Relaxed structures: P4132 Ta3Al2C(100) on Fm-3m NdN(100)

1 cell of Ta3Al2C(100) on 4 of NdN(100), with [001] along [011]; the film is strained by +3.3% and +3.3% in the plane and −2.1% along its normal. The learned potential PET-MAD placed the film on the substrate, for up to three pairs of terminations. DFT then relaxed up to 6 Å on each side of the interface, with the rest of the substrate held and the rest of the film rigid, and the same atoms of each slab alone.

The interface (14 Al, 7 C, 36 N, 36 Nd and 21 Ta atoms), relaxed in r2SCAN+rVV10:
114
Lattice="7.2753 0 0 0 7.2753 0 0 0 48" pbc="T T F"
Nd 0.002 0.001 6.955
Nd 3.639 0.001 6.955
Nd 0.002 3.639 6.955
Nd 3.639 3.639 6.955
N 1.816 1.813 7.073
N 5.454 1.813 7.073
N 1.816 5.45 7.073
N 5.454 5.45 7.073
N 3.636 0.002 9.449
N 7.274 0.002 9.449
N 3.636 3.64 9.449
N 7.274 3.64 9.449
Nd 1.82 1.819 9.551
Nd 5.458 1.819 9.551
Nd 1.82 5.456 9.551
Nd 5.458 5.456 9.551
Nd 0 0 12.212
Nd 3.638 0 12.212
N 1.819 1.819 12.212
N 5.457 1.819 12.212
Nd 0 3.638 12.212
Nd 3.638 3.638 12.212
N 1.819 5.457 12.212
N 5.457 5.457 12.212
N 0 0 14.784
N 3.638 0 14.784
Nd 1.819 1.819 14.784
Nd 5.457 1.819 14.784
N 0 3.638 14.784
N 3.638 3.638 14.784
Nd 1.819 5.457 14.784
Nd 5.457 5.457 14.784
Nd 0 0 17.356
Nd 3.638 0 17.356
N 1.819 1.819 17.356
N 5.457 1.819 17.356
Nd 0 3.638 17.356
Nd 3.638 3.638 17.356
N 1.819 5.457 17.356
N 5.457 5.457 17.356
N 0 0 19.928
N 3.638 0 19.928
Nd 1.819 1.819 19.928
Nd 5.457 1.819 19.928
N 0 3.638 19.928
N 3.638 3.638 19.928
Nd 1.819 5.457 19.928
Nd 5.457 5.457 19.928
Nd 0 0 22.5
Nd 3.638 0 22.5
N 1.819 1.819 22.5
N 5.457 1.819 22.5
Nd 0 3.638 22.5
Nd 3.638 3.638 22.5
N 1.819 5.457 22.5
N 5.457 5.457 22.5
Nd 1.82 1.79 25.033
Nd 5.455 1.805 24.987
N 7.239 0.024 25.148
N 3.668 3.644 25.13
N 7.239 3.635 25.096
Nd 1.822 5.47 25.06
Nd 5.46 5.475 25.075
N 3.669 0.008 25.2
N 1.82 1.78 27.442
Nd 0.026 3.568 27.494
N 1.84 5.439 27.486
Nd 3.551 3.536 27.632
Nd 3.585 0.031 27.679
Nd 0.057 0.119 27.797
N 5.538 5.473 27.823
N 5.42 1.832 28.1
Al 1.818 5.337 29.312
Ta 5.761 5.337 29.781
Ta 5.365 1.968 30.112
Al 0.568 3.371 30.603
C 6.345 0.101 30.663
Al 2.562 1.444 31.02
Ta 3.456 4.228 31.095
Ta 0.749 6.181 31.495
Ta 4.611 6.784 32.013
Al 6.01 4.109 32.271
Ta 7.021 1.318 32.544
C 2.761 5.625 32.536
Al 4.231 2.261 32.919
Ta 1.552 3.768 33.167
Ta 2.207 0.11 33.711
Al 6.807 5.953 33.961
C 1.012 1.909 34.268
Ta 4.011 4.937 34.305
Al 5.026 0.478 34.662
Ta 6.454 3.134 34.873
Ta 2.816 2.479 35.469
Al 1.388 5.156 35.662
Ta 0.383 0.67 36.03
C 4.628 3.697 36.031
Al 3.185 6.939 36.379
Ta 5.838 5.521 36.578
Ta 5.166 1.873 37.222
Al 0.58 3.337 37.372
C 6.398 0.038 37.743
Ta 3.375 4.309 37.723
Al 2.416 1.536 38.126
Ta 0.941 6.094 38.246
Ta 4.593 6.796 38.931
Al 6.032 4.037 39.138
Ta 7.132 1.292 39.341
C 2.76 5.576 39.341
Al 4.045 2.228 40.052
Ta 1.537 3.895 40.078
C 1.748 1.853 40.347
Ta 2.059 7.109 40.618
Al 6.746 6.064 40.791
Ta 4.037 4.956 40.876

The strained slab of P4132 Ta3Al2C(100) alone (14 Al, 7 C and 21 Ta atoms), relaxed in r2SCAN+rVV10:
42
Lattice="7.2753 0 0 0 7.2753 0 0 0 25.6" pbc="T T F"
Al 3.276 6.751 7.139
Ta 5.673 5.58 7.448
Ta 5.207 1.779 7.932
Al 0.437 3.496 7.968
C 6.436 0.103 8.296
Al 2.397 1.531 8.649
Ta 3.426 4.292 8.59
Ta 0.872 6.156 8.968
Ta 4.663 6.772 9.69
Al 5.985 4.106 9.771
Ta 7.021 1.322 10.092
C 2.785 5.617 10.095
Al 4.21 2.291 10.495
Ta 1.524 3.773 10.655
Ta 2.184 0.098 11.289
Al 6.834 5.944 11.489
C 1.013 1.93 11.835
Ta 4.014 4.93 11.858
Al 5.049 0.49 12.257
Ta 6.461 3.137 12.423
Ta 2.826 2.48 13.023
Al 1.398 5.157 13.216
Ta 0.394 0.672 13.584
C 4.638 3.699 13.585
Al 3.196 6.94 13.933
Ta 5.848 5.522 14.132
Ta 5.176 1.874 14.776
Al 0.591 3.338 14.926
C 6.408 0.04 15.297
Ta 3.386 4.31 15.277
Al 2.426 1.537 15.68
Ta 0.951 6.095 15.8
Ta 4.603 6.797 16.485
Al 6.042 4.038 16.692
Ta 7.142 1.293 16.895
C 2.77 5.577 16.895
Al 4.055 2.229 17.607
Ta 1.547 3.896 17.632
C 1.758 1.854 17.901
Ta 2.07 7.111 18.172
Al 6.756 6.065 18.345
Ta 4.048 4.958 18.43

The interface (14 Al, 7 C, 36 N, 36 Nd and 21 Ta atoms), relaxed in r2SCAN+rVV10:
114
Lattice="7.2753 0 0 0 7.2753 0 0 0 48" pbc="T T F"
Nd 0.002 0.001 6.835
Nd 3.639 0.001 6.835
Nd 0.002 3.639 6.835
Nd 3.639 3.639 6.835
N 1.816 1.813 6.953
N 5.454 1.813 6.953
N 1.816 5.45 6.953
N 5.454 5.45 6.953
N 3.636 0.002 9.329
N 7.274 0.002 9.329
N 3.636 3.64 9.329
N 7.274 3.64 9.329
Nd 1.82 1.819 9.431
Nd 5.458 1.819 9.431
Nd 1.82 5.456 9.431
Nd 5.458 5.456 9.431
Nd 0 0 12.091
Nd 3.638 0 12.091
N 1.819 1.819 12.091
N 5.457 1.819 12.091
Nd 0 3.638 12.091
Nd 3.638 3.638 12.091
N 1.819 5.457 12.091
N 5.457 5.457 12.091
N 0 0 14.664
N 3.638 0 14.664
Nd 1.819 1.819 14.664
Nd 5.457 1.819 14.664
N 0 3.638 14.664
N 3.638 3.638 14.664
Nd 1.819 5.457 14.664
Nd 5.457 5.457 14.664
Nd 0 0 17.236
Nd 3.638 0 17.236
N 1.819 1.819 17.236
N 5.457 1.819 17.236
Nd 0 3.638 17.236
Nd 3.638 3.638 17.236
N 1.819 5.457 17.236
N 5.457 5.457 17.236
N 0 0 19.808
N 3.638 0 19.808
Nd 1.819 1.819 19.808
Nd 5.457 1.819 19.808
N 0 3.638 19.808
N 3.638 3.638 19.808
Nd 1.819 5.457 19.808
Nd 5.457 5.457 19.808
Nd 0 0 22.38
Nd 3.638 0 22.38
N 1.819 1.819 22.38
N 5.457 1.819 22.38
Nd 0 3.638 22.38
Nd 3.638 3.638 22.38
N 1.819 5.457 22.38
N 5.457 5.457 22.38
Nd 1.79 1.821 24.907
Nd 5.528 1.836 24.914
Nd 1.78 5.432 24.928
Nd 5.495 5.444 24.913
N 3.617 7.261 24.949
N 3.61 3.667 24.968
N 0.022 7.253 25.038
N 0.008 3.645 25.071
Nd 3.696 0.041 27.259
N 5.468 1.848 27.304
Nd 3.644 3.603 27.374
Nd 7.229 7.249 27.621
N 1.91 1.73 27.731
N 5.304 5.55 27.695
Nd 7.155 3.504 27.811
N 1.831 5.373 27.859
Ta 2.271 1.221 29.654
Ta 5.084 5.862 29.736
Ta 1.837 5.519 29.859
C 7.055 5.636 30.073
Al 3.928 3.441 30.257
Al 7.094 1.141 30.673
C 3.23 6.89 30.843
Ta 6.37 3.958 31.348
Al 1.733 2.981 31.561
Ta 4.511 1.226 31.684
Ta 3.853 5.274 32.322
Al 6.444 6.53 32.43
Ta 2.035 0.258 32.797
C 4.956 3.215 32.754
Al 1.067 4.792 33.236
Ta 6.847 2.001 33.4
Ta 3.284 2.687 33.998
Al 4.678 0.01 34.201
C 1.437 1.505 34.518
Ta 5.706 4.498 34.51
Al 2.887 5.493 34.923
Ta 0.221 6.92 35.116
Ta 0.879 3.289 35.718
Al 5.489 1.857 35.886
Ta 2.677 0.844 36.26
C 6.942 5.109 36.285
Al 3.682 3.654 36.654
Ta 5.104 6.301 36.851
Ta 1.48 5.647 37.458
Al 0.021 1.03 37.641
Ta 6.332 3.836 38.004
C 3.318 6.875 38.004
Al 1.812 2.819 38.377
Ta 4.53 1.436 38.489
Ta 3.923 5.037 39.183
Ta 2.009 0.264 39.537
Al 6.543 6.497 39.475
C 5.109 3.282 39.785
Ta 6.754 2.034 40.192
Al 1.277 4.599 40.187
Ta 3.335 2.548 40.691
Al 4.461 0.048 40.971

The strained slab of P4132 Ta3Al2C(100) alone (14 Al, 7 C and 21 Ta atoms), relaxed in r2SCAN+rVV10:
42
Lattice="7.2753 0 0 0 7.2753 0 0 0 25.6" pbc="T T F"
Ta 2.679 0.87 7.164
Al 3.763 3.591 7.288
Ta 4.878 6.157 7.444
C 6.861 5.819 7.675
Al 7.266 0.771 7.958
Ta 1.601 5.613 7.99
C 3.279 6.842 8.643
Ta 6.279 3.915 8.703
Al 1.727 2.789 8.861
Ta 4.552 1.349 9.076
Ta 3.853 5.082 9.817
Al 6.519 6.463 9.892
Ta 2.012 0.213 10.298
C 5.022 3.196 10.26
Al 1.063 4.654 10.639
Ta 6.888 1.959 10.819
Ta 3.277 2.647 11.456
Al 4.681 7.261 11.653
C 1.414 1.48 12.016
Ta 5.724 4.462 11.995
Al 2.882 5.467 12.385
Ta 0.215 6.894 12.579
Ta 0.874 3.263 13.181
Al 5.483 1.831 13.348
Ta 2.672 0.818 13.722
C 6.937 5.083 13.747
Al 3.677 3.628 14.116
Ta 5.099 6.275 14.313
Ta 1.474 5.621 14.92
Al 0.016 1.004 15.104
Ta 6.327 3.81 15.467
C 3.313 6.849 15.467
Al 1.806 2.793 15.84
Ta 4.525 1.41 15.951
Ta 3.917 5.011 16.646
Al 6.538 6.471 16.937
Ta 2.003 0.238 17
C 5.103 3.256 17.247
Al 1.272 4.573 17.649
Ta 6.748 2.008 17.655
Ta 3.329 2.522 18.154
Al 4.456 0.022 18.433

The interface (14 Al, 7 C, 36 N, 36 Nd and 21 Ta atoms), relaxed in r2SCAN+rVV10:
114
Lattice="7.2753 0 0 0 7.2753 0 0 0 48" pbc="T T F"
Nd 0.002 0.001 6.997
Nd 3.639 0.001 6.997
Nd 0.002 3.639 6.997
Nd 3.639 3.639 6.997
N 1.816 1.813 7.115
N 5.454 1.813 7.115
N 1.816 5.45 7.115
N 5.454 5.45 7.115
N 3.636 0.002 9.491
N 7.274 0.002 9.491
N 3.636 3.64 9.491
N 7.274 3.64 9.491
Nd 1.82 1.819 9.593
Nd 5.458 1.819 9.593
Nd 1.82 5.456 9.593
Nd 5.458 5.456 9.593
Nd 0 0 12.254
Nd 3.638 0 12.254
N 1.819 1.819 12.254
N 5.457 1.819 12.254
Nd 0 3.638 12.254
Nd 3.638 3.638 12.254
N 1.819 5.457 12.254
N 5.457 5.457 12.254
N 0 0 14.826
N 3.638 0 14.826
Nd 1.819 1.819 14.826
Nd 5.457 1.819 14.826
N 0 3.638 14.826
N 3.638 3.638 14.826
Nd 1.819 5.457 14.826
Nd 5.457 5.457 14.826
Nd 0 0 17.398
Nd 3.638 0 17.398
N 1.819 1.819 17.398
N 5.457 1.819 17.398
Nd 0 3.638 17.398
Nd 3.638 3.638 17.398
N 1.819 5.457 17.398
N 5.457 5.457 17.398
N 0 0 19.97
N 3.638 0 19.97
Nd 1.819 1.819 19.97
Nd 5.457 1.819 19.97
N 0 3.638 19.97
N 3.638 3.638 19.97
Nd 1.819 5.457 19.97
Nd 5.457 5.457 19.97
Nd 0 0 22.542
Nd 3.638 0 22.542
N 1.819 1.819 22.542
N 5.457 1.819 22.542
Nd 0 3.638 22.542
Nd 3.638 3.638 22.542
N 1.819 5.457 22.542
N 5.457 5.457 22.542
Nd 1.814 5.465 24.98
Nd 5.445 5.452 25.035
Nd 1.801 1.788 25.097
Nd 5.477 1.813 25.095
N 7.253 3.656 25.142
N 7.273 7.248 25.136
N 3.629 3.649 25.201
N 3.622 7.239 25.202
N 1.799 1.884 27.593
Nd 3.577 3.554 27.601
Nd 0.078 3.797 27.612
Nd 3.667 0.006 27.729
N 5.511 1.793 27.684
Nd 7.231 7.167 27.654
N 5.338 5.338 28.049
N 1.875 5.587 28.391
Al 1.462 1.833 29.434
Ta 6.002 1.989 29.622
Ta 5.035 4.761 29.945
C 0.186 0.403 30.091
Ta 1.798 6.246 30.33
Al 3.581 1.353 30.661
Al 0.078 4.024 31.239
Ta 5.756 6.883 31.31
C 3.846 5.598 31.596
Ta 0.839 1.307 32.026
Al 5.397 2.43 32.263
Ta 2.705 3.777 32.29
Ta 3.291 0 32.969
Al 0.653 5.924 33.112
C 2.195 1.997 33.541
Ta 5.134 4.975 33.47
Al 6.132 0.485 33.911
Ta 0.297 3.213 34.066
Ta 3.934 2.53 34.692
Al 2.494 5.205 34.87
Ta 1.49 0.72 35.238
C 5.734 3.746 35.239
Al 4.296 6.996 35.602
Ta 6.961 5.563 35.799
Ta 6.299 1.916 36.364
Al 1.72 3.372 36.594
C 0.238 0.048 36.962
Ta 4.503 4.369 36.972
Al 3.522 1.581 37.328
Ta 2.119 6.177 37.559
Ta 5.652 6.85 38.094
Al 7.159 4.145 38.3
Ta 0.828 1.352 38.581
C 3.811 5.64 38.785
Al 5.328 2.398 39.107
Ta 2.7 3.717 39.247
Ta 3.278 0.37 39.814
Ta 5.241 5.039 40.129
Al 0.755 5.792 40.173
C 2.002 1.948 40.352
Al 6.123 0.47 40.718
Ta 0.336 2.986 40.787

The strained slab of P4132 Ta3Al2C(100) alone (14 Al, 7 C and 21 Ta atoms), relaxed in r2SCAN+rVV10:
42
Lattice="7.2753 0 0 0 7.2753 0 0 0 25.6" pbc="T T F"
Ta 6.432 1.796 7.224
Al 1.719 3.25 7.262
C 0.2 0.141 7.649
Al 3.623 1.355 7.878
Ta 4.398 4.148 7.944
Ta 1.739 6.099 8.228
Ta 5.687 6.66 8.74
Al 7.056 4.067 8.911
C 3.742 5.572 9.254
Ta 0.8 1.298 9.419
Al 5.316 2.237 9.739
Ta 2.56 3.705 9.943
Ta 3.225 7.254 10.474
Al 0.566 5.86 10.701
Ta 5.052 4.872 11.031
C 2.1 1.868 11.081
Al 6.051 0.385 11.422
Ta 0.207 3.08 11.642
Ta 3.869 2.423 12.265
Al 2.422 5.106 12.433
Ta 1.417 0.621 12.801
C 5.662 3.648 12.802
Al 4.224 6.897 13.166
Ta 6.889 5.464 13.363
Ta 6.227 1.817 13.927
Al 1.648 3.273 14.158
Ta 4.431 4.271 14.535
C 0.166 7.224 14.525
Al 3.45 1.482 14.891
Ta 2.047 6.078 15.122
Ta 5.58 6.751 15.657
Al 7.087 4.046 15.863
Ta 0.756 1.253 16.144
C 3.739 5.541 16.348
Al 5.256 2.299 16.67
Ta 2.628 3.618 16.81
Ta 3.206 0.271 17.377
Ta 5.169 4.94 17.692
Al 0.683 5.694 17.736
C 1.93 1.85 17.916
Al 6.051 0.371 18.282
Ta 0.264 2.887 18.351
